Relaxed structures: In0.4375Al0.5625As0.25P0.75/In0.0625Ga0.9375As0.875P0.125 on GaAs(001)

Each layer is strained to the substrate's lattice, and an alloy is one quasirandom cell.

Bulk In0.4375Al0.5625As0.25P0.75, strained in its (001) plane (9 Al, 4 As, 7 In and 12 P atoms), relaxed in r2SCAN+rVV10:
32
Lattice="7.9917 0 0 0 7.9917 0 0 0 11.4554" pbc="T T T"
In 7.97 4.049 0.701
In 4.009 4.09 0.74
Al 4.054 7.904 0.699
In 7.928 7.947 0.662
As 2.092 7.887 2.135
P 5.89 7.864 2.16
P 1.984 4.098 2.257
P 6.003 4.101 2.272
In 5.959 1.956 3.607
Al 5.973 6.017 3.621
In 2.033 2 3.669
Al 2.021 5.989 3.67
P 7.964 6.104 4.921
P 4.031 5.99 5.028
P 7.969 1.898 5.117
P 4.024 2.001 5.227
Al 4.068 4.041 6.445
In 7.927 4.056 6.438
Al 4.06 7.947 6.437
Al 7.927 7.94 6.422
As 1.992 7.871 7.745
P 5.999 7.971 7.846
As 2.104 4.109 7.861
P 5.889 4.013 7.952
Al 5.998 1.977 9.216
Al 5.968 6.016 9.244
In 1.992 1.96 9.289
Al 2.026 6.03 9.319
P 7.976 5.987 10.524
P 4.017 6.099 10.634
P 7.869 2.012 10.656
As 4.119 1.907 10.775

A superlattice of the two layers (12 Al, 25 As, 22 Ga, 14 In and 23 P atoms), relaxed in r2SCAN:
96
Lattice="7.9917 0 0 0 7.9917 0 0 0 34.1349" pbc="T T T"
Al 4.059 7.981 0.73
In 7.942 7.953 0.726
In 4.017 4.012 0.786
In 7.967 4.049 0.755
As 2.11 7.892 2.179
P 5.888 7.913 2.197
P 1.99 4.102 2.298
P 6.001 4.077 2.323
Al 5.962 6.028 3.629
In 2.028 2.004 3.711
In 5.97 1.963 3.685
Al 2.034 5.991 3.707
P 7.96 6.111 4.932
P 4.039 5.995 5.058
P 7.981 1.904 5.174
P 4.016 2.006 5.27
Al 7.928 7.936 6.449
Al 4.069 4.047 6.473
In 7.931 4.073 6.469
Al 4.061 7.95 6.465
As 1.993 7.867 7.764
As 2.109 4.114 7.887
P 5.998 7.972 7.866
P 5.888 4.016 7.975
Al 5.997 1.977 9.234
In 1.996 1.956 9.305
Al 2.029 6.035 9.337
Al 5.964 6.02 9.257
P 7.974 5.99 10.523
P 4.017 6.108 10.646
P 7.867 2.012 10.665
As 4.121 1.897 10.798
In 7.923 7.943 12.115
In 4.004 4.095 12.192
In 7.969 4.056 12.151
Al 4.057 7.894 12.183
P 5.905 7.842 13.633
As 2.074 7.875 13.595
P 1.98 4.099 13.702
P 5.999 4.123 13.713
In 5.967 1.97 15.011
In 2.015 1.998 15.105
Al 1.995 5.977 15.126
Al 5.985 6.001 15.112
P 7.976 6.01 16.446
P 7.946 1.975 16.549
P 4.002 5.996 16.46
P 4.035 1.986 16.604
Ga 4.026 4.02 17.82
Ga 7.956 4.002 17.778
Ga 7.931 7.977 17.833
Ga 4.056 7.959 17.856
As 1.982 3.931 19.144
As 1.989 0.056 19.16
P 6.004 7.959 19.246
As 6.007 4.022 19.254
Ga 5.997 1.947 20.583
Ga 1.993 1.995 20.607
In 1.949 5.986 20.692
Ga 6.042 6.039 20.663
As 4 1.988 22.018
As 7.984 1.99 22.022
As 4.093 5.998 22.12
P 7.887 6.001 22.133
Ga 7.96 4.018 23.431
Ga 7.971 7.969 23.441
Ga 4.006 0.016 23.476
Ga 4.014 3.975 23.464
As 1.985 4 24.846
As 6 0.008 24.877
As 5.997 3.987 24.875
As 1.984 7.985 24.851
Ga 1.989 1.992 26.263
Ga 6.003 1.999 26.263
Ga 1.995 5.998 26.279
Ga 5.997 5.992 26.276
As 4.013 1.988 27.655
As 7.976 1.996 27.669
As 4.003 6 27.687
As 7.987 5.994 27.703
Ga 4.059 0.011 29.099
Ga 7.935 0.02 29.099
Ga 4.014 3.981 29.061
Ga 7.982 3.974 29.09
As 2 0.086 30.414
As 2.017 3.906 30.446
P 6 0.004 30.494
As 5.984 3.994 30.508
Ga 2.029 1.979 31.923
Ga 5.986 1.95 31.881
In 1.978 6.007 31.94
Ga 6.021 6.043 31.876
As 0 2.007 33.277
P 7.875 5.994 33.302
As 4.018 1.916 33.361
As 4.115 6.084 33.381
